Relaxed point defects in Zn4SeS3 (R3m)

Each is one defect in a periodic cell, named by the atoms that it adds and removes. Nearby atoms may have rearranged, and its site needn't be the most stable one. Unless it was free, the lattice is the bulk crystal's, which may come from another functional.

One Se vacancy (S24Se7Zn32), relaxed in HSE06:
63
Lattice="1.942 -10.0907 0 -7.7678 -13.4543 0 0 -4.4848 -12.6971" pbc="T T T"
S -5.867 -21.312 -10.383
S -3.878 -17.954 -10.374
S -5.832 -14.57 -10.359
S -1.929 -14.577 -10.37
S -3.889 -11.22 -10.368
S -0.01 -11.169 -10.38
S -1.906 -7.869 -10.384
S 0.001 -4.473 -10.367
Zn -1.915 -16.837 -9.656
Zn -5.842 -23.532 -9.592
Zn -3.901 -20.207 -9.641
Zn -5.819 -16.815 -9.62
Zn -3.883 -13.459 -9.611
Zn 0.007 -13.423 -9.641
Zn -1.944 -10.084 -9.581
Zn -0.006 -6.728 -9.588
S -3.881 -20.194 -7.262
S -5.817 -16.819 -7.25
S -1.943 -16.826 -7.275
S 0.001 -13.445 -7.263
S -5.827 -23.533 -7.234
S -3.883 -13.455 -7.244
S -1.953 -10.091 -7.224
S -0.002 -6.726 -7.23
Zn -5.82 -25.772 -6.522
Zn -3.879 -22.427 -6.464
Zn -5.803 -19.072 -6.522
Zn -1.95 -19.057 -6.471
Zn -3.871 -15.694 -6.484
Zn -0.021 -15.7 -6.529
Zn -1.941 -12.335 -6.479
Zn -0.01 -8.975 -6.467
S -5.806 -19.072 -4.142
S -3.867 -15.686 -4.119
S -5.839 -12.333 -4.101
S -1.947 -12.331 -4.122
S -3.894 -8.955 -4.106
S -0.004 -8.989 -4.106
S -1.956 -5.621 -4.144
S 0.01 -2.225 -4.14
Zn 0.003 -4.489 -3.83
Zn -3.889 -11.206 -3.355
Zn -5.844 -21.32 -3.318
Zn -3.879 -17.913 -3.319
Zn -5.796 -14.573 -3.315
Zn -1.939 -14.556 -3.32
Zn -0.015 -11.226 -3.319
Zn -1.934 -7.872 -3.313
Se -5.954 -21.157 -0.872
Se -4.073 -17.898 -0.873
Se -5.861 -14.667 -0.863
Se -1.757 -14.565 -0.875
Se 0.084 -11.379 -0.873
Se -3.867 -11.221 -0.893
Se -1.88 -7.772 -0.861
Zn -3.895 -20.172 -0.021
Zn -6.33 -17.055 -0.044
Zn -2.017 -16.839 -0.033
Zn -3.824 -13.528 -0.026
Zn -1.848 -10.107 -0.023
Zn 1.923 -10.013 -0.034
Zn -0.046 -6.171 -0.041
Zn -1.418 -3.667 -0.042
